Relaxed structures from a DFT study of H2Se adsorbed on α-quartz SiO2(0001) with 9.7 geminal silanols per nm²

They can include metastable forms and reference structures, such as a clean host or a free molecule. Learned potentials proposed many of the starting structures, and made any amorphous part.

A slab (H30O84SeSi35), relaxed in r2SCAN+rVV10 with the first 56 atoms held:
150
Lattice="12.8783 0 0 -6.4392 11.153 0 0 0 26" pbc="T T F"
O 4.898 0.035 5
H 0.004 0.703 5.009
O 0.299 1.628 5
H 8.283 2.296 5.009
O 8.578 3.221 5
H 3.683 3.89 5.009
O 3.978 4.815 5
H -0.916 5.483 5.009
O -0.621 6.408 5
H 7.363 7.076 5.009
O 7.658 8.001 5
H 2.764 8.669 5.009
O 3.058 9.595 5
H -1.836 10.263 5.009
H 6.634 0.006 5.192
H 2.035 1.599 5.192
H 10.314 3.192 5.192
H 5.714 4.786 5.192
H 1.115 6.379 5.192
H -3.485 7.972 5.192
H 4.794 9.565 5.192
O 7.541 0.274 5.441
O 2.942 1.867 5.441
O -1.658 3.46 5.441
O 6.621 5.053 5.441
O 2.022 6.647 5.441
O -2.578 8.24 5.441
O 5.701 9.833 5.441
Si 4.106 0.968 6.098
Si -0.493 2.562 6.098
Si 7.786 4.155 6.098
Si 3.187 5.748 6.098
Si -1.413 7.341 6.098
Si 6.866 8.935 6.098
Si 2.267 10.528 6.098
O 9.677 0.513 6.697
O 5.077 2.107 6.697
O 0.478 3.7 6.697
O 8.757 5.293 6.697
O 4.157 6.887 6.697
O -0.442 8.48 6.697
O -5.042 10.073 6.697
O -0.869 1.538 7.291
O 7.41 3.131 7.291
O 2.81 4.724 7.291
O -1.789 6.317 7.291
O 6.49 7.911 7.291
O 1.891 9.504 7.291
O -2.709 11.097 7.291
Si 10.744 0.739 7.89
Si 6.144 2.333 7.89
Si 1.545 3.926 7.89
Si -3.054 5.519 7.89
Si 5.224 7.113 7.89
Si 0.625 8.706 7.89
Si -3.974 10.299 7.89
O 6.622 0.914 8.482
O 2.018 2.507 8.487
O 10.296 4.099 8.486
O 5.696 5.692 8.485
O 1.097 7.286 8.485
O -3.502 8.879 8.486
O 4.778 10.472 8.485
O 10.065 1.573 9.095
O 5.465 3.166 9.096
O 0.865 4.762 9.095
O 9.146 6.354 9.095
O 4.544 7.947 9.094
O -0.052 9.541 9.095
O -4.652 11.135 9.096
Si 1.748 1.476 9.701
Si 10.024 3.067 9.698
Si 5.425 4.661 9.698
Si 0.826 6.256 9.7
Si -3.773 7.848 9.7
Si 4.503 9.441 9.697
Si -0.091 11.037 9.696
O 4.895 0.098 10.364
O 0.295 1.683 10.375
O 8.571 3.273 10.371
O 3.972 4.868 10.373
O -0.624 6.468 10.379
O 7.652 8.057 10.374
O 3.05 9.65 10.369
O 7.487 0.12 10.82
O 2.889 1.713 10.822
O -1.713 3.303 10.819
O 6.567 4.897 10.818
O 1.97 6.492 10.818
O -2.632 8.085 10.821
O 5.643 9.675 10.82
Si 4.187 1.026 11.484
Si -0.413 2.624 11.484
Si 7.865 4.214 11.482
Si 3.267 5.809 11.484
Si -1.334 7.407 11.489
Si 6.942 8.995 11.484
Si 2.347 10.59 11.482
O 9.858 0.53 11.985
O 5.253 2.118 12.004
O 0.655 3.721 11.988
O 8.937 5.308 11.983
O 4.338 6.903 11.987
O -0.27 8.505 12
O -4.873 10.094 11.992
O 3.738 0.175 12.78
O -0.861 1.795 12.798
O 7.417 3.387 12.796
O 2.817 4.982 12.797
O -1.785 6.574 12.799
O 6.497 8.165 12.798
O 1.902 9.759 12.795
Si 10.767 0.888 13.28
Si 6.17 2.482 13.29
Si 1.568 4.075 13.281
Si -3.034 5.664 13.279
Si 5.247 7.26 13.282
Si 0.653 8.854 13.287
Si -3.953 10.441 13.282
O 6.924 1.237 14
O 2.307 2.824 13.991
O -2.294 4.415 13.993
O 5.986 6.012 13.997
O 1.399 7.6 13.986
O -3.234 9.184 14.002
O 5.069 10.791 13.993
H 6.495 0.388 14.223
H 1.901 1.954 14.176
H 10.176 3.546 14.179
H 5.579 5.141 14.181
H 0.989 6.734 14.179
H -3.643 8.309 14.163
H 4.66 9.922 14.178
H 0.608 0.001 14.273
O 1.564 0.189 14.295
H 8.886 1.589 14.274
O 9.84 1.783 14.288
H 4.306 3.172 14.313
O 5.254 3.392 14.297
H -0.308 4.778 14.284
O 0.645 4.973 14.291
H 7.96 6.36 14.274
O 8.913 6.558 14.286
H 3.368 7.964 14.278
O 4.322 8.16 14.288
H -1.212 9.585 14.304
O -0.253 9.746 14.315
Se 4.087 0.797 16.465
H -2.762 10.549 16.58
H 5.418 0.48 16.989

A slab (H30O84SeSi35), relaxed in r2SCAN+rVV10 with the first 56 atoms held:
150
Lattice="12.8783 0 0 -6.4392 11.153 0 0 0 26" pbc="T T F"
O 4.898 0.035 5
H 0.004 0.703 5.009
O 0.299 1.628 5
H 8.283 2.296 5.009
O 8.578 3.221 5
H 3.683 3.89 5.009
O 3.978 4.815 5
H -0.916 5.483 5.009
O -0.621 6.408 5
H 7.363 7.076 5.009
O 7.658 8.001 5
H 2.764 8.669 5.009
O 3.058 9.595 5
H -1.836 10.263 5.009
H 6.634 0.006 5.192
H 2.035 1.599 5.192
H 10.314 3.192 5.192
H 5.714 4.786 5.192
H 1.115 6.379 5.192
H -3.485 7.972 5.192
H 4.794 9.565 5.192
O 7.541 0.274 5.441
O 2.942 1.867 5.441
O -1.658 3.46 5.441
O 6.621 5.053 5.441
O 2.022 6.647 5.441
O -2.578 8.24 5.441
O 5.701 9.833 5.441
Si 4.106 0.968 6.098
Si -0.493 2.562 6.098
Si 7.786 4.155 6.098
Si 3.187 5.748 6.098
Si -1.413 7.341 6.098
Si 6.866 8.935 6.098
Si 2.267 10.528 6.098
O 9.677 0.513 6.697
O 5.077 2.107 6.697
O 0.478 3.7 6.697
O 8.757 5.293 6.697
O 4.157 6.887 6.697
O -0.442 8.48 6.697
O -5.042 10.073 6.697
O -0.869 1.538 7.291
O 7.41 3.131 7.291
O 2.81 4.724 7.291
O -1.789 6.317 7.291
O 6.49 7.911 7.291
O 1.891 9.504 7.291
O -2.709 11.097 7.291
Si 10.744 0.739 7.89
Si 6.144 2.333 7.89
Si 1.545 3.926 7.89
Si -3.054 5.519 7.89
Si 5.224 7.113 7.89
Si 0.625 8.706 7.89
Si -3.974 10.299 7.89
O 6.611 0.913 8.487
O 2.025 2.51 8.488
O 10.311 4.097 8.469
O 5.692 5.692 8.489
O 1.099 7.292 8.498
O -3.506 8.877 8.484
O 4.777 10.472 8.484
O 10.056 1.57 9.089
O 5.466 3.166 9.097
O 0.863 4.762 9.091
O 9.147 6.348 9.098
O 4.544 7.946 9.095
O -0.059 9.549 9.093
O -4.643 11.139 9.099
Si 1.757 1.481 9.705
Si 10.017 3.068 9.678
Si 5.414 4.66 9.701
Si 0.825 6.252 9.705
Si -3.775 7.844 9.697
Si 4.504 9.44 9.696
Si -0.092 11.041 9.707
O 8.555 3.299 10.319
O 4.913 0.115 10.416
O 0.301 1.695 10.373
O 3.959 4.859 10.371
O -0.634 6.458 10.369
O 7.645 8.04 10.364
O 3.054 9.644 10.376
O 7.502 0.127 10.814
O 2.897 1.723 10.829
O -1.74 3.289 10.817
O 6.549 4.898 10.83
O 1.96 6.476 10.835
O -2.634 8.086 10.817
O 5.649 9.677 10.812
Si 4.187 1.052 11.523
Si -0.425 2.634 11.473
Si 7.867 4.218 11.456
Si 3.252 5.777 11.501
Si -1.337 7.398 11.481
Si 6.941 8.983 11.473
Si 2.352 10.59 11.484
O 9.868 0.524 11.99
O 0.604 3.767 11.966
O 8.931 5.317 11.965
O 4.325 6.867 12.013
O -0.26 8.487 11.985
O -4.855 10.069 11.971
O 5.238 2.145 12.071
O 3.71 0.205 12.816
O -0.851 1.793 12.79
O 7.466 3.349 12.755
O 2.8 4.931 12.8
O -1.793 6.574 12.794
O 6.486 8.161 12.787
O 1.894 9.764 12.796
Si 10.785 0.881 13.278
Si 6.232 2.469 13.313
Si 1.51 4.078 13.28
Si -3.047 5.668 13.268
Si 5.246 7.25 13.29
Si 0.651 8.847 13.276
Si -3.963 10.422 13.276
O 6.951 1.183 13.984
O 2.106 2.788 14.023
O -2.314 4.417 13.985
O 6.009 6.025 14.018
O 1.393 7.611 14.004
O -3.198 9.183 13.985
O 5.091 10.779 13.981
H 6.532 0.309 14.125
H 1.677 1.921 14.116
H 10.161 3.547 14.173
H 5.629 5.149 14.236
H 0.991 6.729 14.168
H -3.603 8.312 14.175
H -1.247 9.548 14.231
H 4.677 9.912 14.169
O 1.51 0.105 14.3
H 8.911 1.556 14.293
O 9.862 1.764 14.3
H -0.335 4.847 14.283
O 0.617 5.047 14.258
H 7.95 6.376 14.268
O 8.906 6.568 14.273
H 3.369 7.968 14.282
O 4.324 8.16 14.291
O -0.292 9.743 14.277
H -5.882 11.044 14.265
O 5.467 3.41 14.402
H 4.851 2.958 15.008
H 2.966 0.763 15.988
H 4.959 0.18 16.287
Se 4.117 1.298 16.721

A slab (H30O84SeSi35), relaxed in r2SCAN+rVV10 with the first 56 atoms held:
150
Lattice="12.8783 0 0 -6.4392 11.153 0 0 0 26" pbc="T T F"
O 4.898 0.035 5
H 0.004 0.703 5.009
O 0.299 1.628 5
H 8.283 2.296 5.009
O 8.578 3.221 5
H 3.683 3.89 5.009
O 3.978 4.815 5
H -0.916 5.483 5.009
O -0.621 6.408 5
H 7.363 7.076 5.009
O 7.658 8.001 5
H 2.764 8.669 5.009
O 3.058 9.595 5
H -1.836 10.263 5.009
H 6.634 0.006 5.192
H 2.035 1.599 5.192
H 10.314 3.192 5.192
H 5.714 4.786 5.192
H 1.115 6.379 5.192
H -3.485 7.972 5.192
H 4.794 9.565 5.192
O 7.541 0.274 5.441
O 2.942 1.867 5.441
O -1.658 3.46 5.441
O 6.621 5.053 5.441
O 2.022 6.647 5.441
O -2.578 8.24 5.441
O 5.701 9.833 5.441
Si 4.106 0.968 6.098
Si -0.493 2.562 6.098
Si 7.786 4.155 6.098
Si 3.187 5.748 6.098
Si -1.413 7.341 6.098
Si 6.866 8.935 6.098
Si 2.267 10.528 6.098
O 9.677 0.513 6.697
O 5.077 2.107 6.697
O 0.478 3.7 6.697
O 8.757 5.293 6.697
O 4.157 6.887 6.697
O -0.442 8.48 6.697
O -5.042 10.073 6.697
O -0.869 1.538 7.291
O 7.41 3.131 7.291
O 2.81 4.724 7.291
O -1.789 6.317 7.291
O 6.49 7.911 7.291
O 1.891 9.504 7.291
O -2.709 11.097 7.291
Si 10.744 0.739 7.89
Si 6.144 2.333 7.89
Si 1.545 3.926 7.89
Si -3.054 5.519 7.89
Si 5.224 7.113 7.89
Si 0.625 8.706 7.89
Si -3.974 10.299 7.89
O 6.616 0.914 8.488
O 2.017 2.506 8.485
O 10.297 4.099 8.483
O 5.702 5.693 8.481
O 1.097 7.287 8.486
O -3.501 8.879 8.485
O 4.776 10.472 8.485
O 10.064 1.573 9.095
O 5.467 3.169 9.095
O 0.869 4.762 9.096
O 9.146 6.353 9.095
O 4.546 7.946 9.097
O -0.055 9.542 9.095
O -4.652 11.134 9.096
Si 1.747 1.476 9.7
Si 10.024 3.068 9.697
Si 5.429 4.664 9.696
Si 0.829 6.256 9.7
Si -3.772 7.847 9.698
Si 4.506 9.441 9.699
Si -0.093 11.036 9.702
O 4.898 0.095 10.384
O 0.295 1.684 10.376
O 8.571 3.278 10.37
O 3.976 4.879 10.365
O -0.624 6.462 10.376
O 7.653 8.055 10.373
O 3.055 9.646 10.378
O 7.491 0.117 10.82
O 2.89 1.714 10.819
O -1.714 3.303 10.818
O 6.569 4.901 10.819
O 1.971 6.497 10.819
O -2.63 8.083 10.819
O 5.649 9.679 10.818
Si 4.186 1.036 11.492
Si -0.414 2.626 11.484
Si 7.868 4.218 11.482
Si 3.268 5.809 11.483
Si -1.332 7.403 11.484
Si 6.948 8.998 11.482
Si 2.348 10.587 11.488
O 9.857 0.528 11.992
O 5.249 2.135 12.002
O 0.648 3.726 11.988
O 8.939 5.313 11.985
O 4.337 6.899 12.001
O -0.263 8.498 11.989
O -4.859 10.092 11.984
O 3.733 0.205 12.802
O -0.861 1.796 12.798
O 7.423 3.389 12.795
O 2.817 4.965 12.781
O -1.78 6.575 12.799
O 6.499 8.171 12.796
O 1.898 9.758 12.8
Si 10.767 0.893 13.285
Si 6.173 2.487 13.288
Si 1.567 4.072 13.282
Si -3.031 5.669 13.281
Si 5.252 7.265 13.287
Si 0.644 8.857 13.284
Si -3.954 10.448 13.282
O 6.916 1.232 13.99
O 2.29 2.813 13.991
O -2.291 4.419 13.992
O 6.003 6.024 14.006
O 1.373 7.606 14.009
O -3.211 9.197 13.992
O 5.067 10.799 14.004
H 6.505 0.366 14.181
H 1.876 1.946 14.175
H 10.18 3.55 14.179
H 5.579 5.168 14.216
H 0.974 6.723 14.154
H -3.621 8.329 14.18
H 4.66 9.927 14.182
O 1.554 0.182 14.293
H 8.888 1.598 14.279
O 9.842 1.793 14.289
H 4.311 3.222 14.313
O 5.27 3.387 14.313
H -0.318 4.782 14.259
O 0.637 4.974 14.286
H 7.967 6.371 14.279
O 8.922 6.565 14.29
H 3.385 7.959 14.297
O 4.333 8.178 14.29
H -1.232 9.566 14.283
O -0.278 9.761 14.289
H -5.839 11.139 14.281
H 2.352 6.52 16.415
Se 3.255 5.371 16.513
H 4.391 6.257 16.781

A slab (H30O84SeSi35), relaxed in r2SCAN+rVV10 with the first 56 atoms held:
150
Lattice="12.8783 0 0 -6.4392 11.153 0 0 0 26" pbc="T T F"
O 4.898 0.035 5
H 0.004 0.703 5.009
O 0.299 1.628 5
H 8.283 2.296 5.009
O 8.578 3.221 5
H 3.683 3.89 5.009
O 3.978 4.815 5
H -0.916 5.483 5.009
O -0.621 6.408 5
H 7.363 7.076 5.009
O 7.658 8.001 5
H 2.764 8.669 5.009
O 3.058 9.595 5
H -1.836 10.263 5.009
H 6.634 0.006 5.192
H 2.035 1.599 5.192
H 10.314 3.192 5.192
H 5.714 4.786 5.192
H 1.115 6.379 5.192
H -3.485 7.972 5.192
H 4.794 9.565 5.192
O 7.541 0.274 5.441
O 2.942 1.867 5.441
O -1.658 3.46 5.441
O 6.621 5.053 5.441
O 2.022 6.647 5.441
O -2.578 8.24 5.441
O 5.701 9.833 5.441
Si 4.106 0.968 6.098
Si -0.493 2.562 6.098
Si 7.786 4.155 6.098
Si 3.187 5.748 6.098
Si -1.413 7.341 6.098
Si 6.866 8.935 6.098
Si 2.267 10.528 6.098
O 9.677 0.513 6.697
O 5.077 2.107 6.697
O 0.478 3.7 6.697
O 8.757 5.293 6.697
O 4.157 6.887 6.697
O -0.442 8.48 6.697
O -5.042 10.073 6.697
O -0.869 1.538 7.291
O 7.41 3.131 7.291
O 2.81 4.724 7.291
O -1.789 6.317 7.291
O 6.49 7.911 7.291
O 1.891 9.504 7.291
O -2.709 11.097 7.291
Si 10.744 0.739 7.89
Si 6.144 2.333 7.89
Si 1.545 3.926 7.89
Si -3.054 5.519 7.89
Si 5.224 7.113 7.89
Si 0.625 8.706 7.89
Si -3.974 10.299 7.89
O 6.612 0.914 8.487
O 2.025 2.51 8.488
O 10.311 4.097 8.469
O 5.692 5.692 8.489
O 1.099 7.292 8.498
O -3.506 8.877 8.484
O 4.777 10.472 8.483
O 10.056 1.57 9.09
O 5.466 3.166 9.098
O 0.863 4.762 9.091
O 9.148 6.348 9.098
O 4.544 7.946 9.095
O -0.059 9.549 9.093
O -4.642 11.139 9.099
Si 1.758 1.481 9.706
Si 10.018 3.068 9.679
Si 5.415 4.66 9.701
Si 0.825 6.252 9.705
Si -3.775 7.844 9.697
Si 4.504 9.44 9.695
Si -0.092 11.041 9.707
O 8.556 3.298 10.321
O 4.913 0.116 10.416
O 0.302 1.694 10.374
O 3.96 4.859 10.372
O -0.633 6.459 10.37
O 7.645 8.04 10.363
O 3.054 9.644 10.375
O 7.502 0.126 10.814
O 2.897 1.723 10.829
O -1.737 3.29 10.817
O 6.551 4.898 10.829
O 1.961 6.476 10.835
O -2.634 8.086 10.818
O 5.648 9.677 10.812
Si 4.188 1.052 11.523
Si -0.424 2.633 11.474
Si 7.868 4.219 11.456
Si 3.253 5.777 11.501
Si -1.337 7.399 11.481
Si 6.941 8.982 11.472
Si 2.353 10.59 11.483
O 9.869 0.523 11.989
O 0.607 3.765 11.967
O 8.933 5.318 11.964
O 4.326 6.868 12.012
O -0.26 8.488 11.985
O -4.855 10.068 11.969
O 5.239 2.145 12.072
O 3.711 0.204 12.816
O -0.851 1.793 12.791
O 7.466 3.353 12.756
O 2.801 4.933 12.801
O -1.792 6.574 12.795
O 6.487 8.16 12.786
O 1.896 9.763 12.795
Si 10.785 0.88 13.278
Si 6.235 2.468 13.313
Si 1.513 4.078 13.281
Si -3.046 5.668 13.268
Si 5.247 7.249 13.29
Si 0.653 8.847 13.277
Si -3.963 10.422 13.274
O 6.959 1.181 13.977
O 2.109 2.788 14.026
O -2.313 4.416 13.983
O 6.011 6.022 14.014
O 1.393 7.611 14.004
O -3.2 9.183 13.986
O 5.092 10.778 13.98
H 6.539 0.309 14.128
H 1.682 1.92 14.115
H 10.161 3.547 14.172
H 5.63 5.148 14.235
H 0.99 6.73 14.169
H -3.604 8.311 14.174
H -1.243 9.555 14.235
H 4.678 9.911 14.169
O 1.509 0.107 14.296
H 8.91 1.554 14.29
O 9.861 1.762 14.3
H -0.333 4.845 14.284
O 0.619 5.045 14.259
H 7.952 6.375 14.268
O 8.908 6.567 14.273
H 3.371 7.966 14.283
O 4.326 8.158 14.293
O -0.288 9.746 14.277
H -5.883 11.047 14.261
O 5.469 3.407 14.405
H 4.853 2.952 15.009
H 2.966 0.753 15.988
H 4.953 0.205 16.37
Se 4.09 1.334 16.727
